Relaxed crystal structures

LiGaSi2O6 (C2/c), relaxed in PBE:
{"group": "C2/c", "cell": {"a": 9.719, "b": 8.751, "c": 5.329, "beta": 110.84}, "sites": [["Li", "4e", 0, 0.2502, 0.25], ["Ga", "4e", 0, 0.604, 0.25], ["Si", "8f", 0.2024, 0.0902, 0.7391], ["O", "8f", 0.1146, 0.416, 0.1422], ["O", "8f", 0.131, 0.2582, 0.6642], ["O", "8f", 0.1442, -0.0064, 0.4571]]}

Li2TiSiO5 (P4/nmm), relaxed in PBE:
{"group": "P4/nmm", "origin": 2, "cell": {"a": 6.472, "c": 4.485}, "sites": [["Li", "4e", 0, 0, 0.5], ["Ti", "2c", 0.25, 0.25, 0.093], ["Si", "2a", 0.75, 0.25, 0], ["O", "8i", 0.25, 0.5447, 0.2163], ["O", "2c", 0.25, 0.25, 0.7118]]}

Li2MgSiO4 (Pc), relaxed in PBE:
{"group": "Pn", "cell": {"a": 6.323, "b": 5.394, "c": 4.972, "beta": 90.23}, "sites": [["Li", "2a", 0.75, 0.3191, 0], ["Li", "2a", 0.498, 0.8473, -0.0005], ["Mg", "2a", 0.2449, 0.3307, -0.0003], ["Si", "2a", -0.0014, 0.8277, 0.0074], ["O", "2a", 0.2132, 0.6821, 0.9005], ["O", "2a", 0.7828, 0.6841, 0.8976], ["O", "2a", 0.0015, 0.1187, 0.9037], ["O", "2a", 0.4965, 0.1813, 0.8393]]}
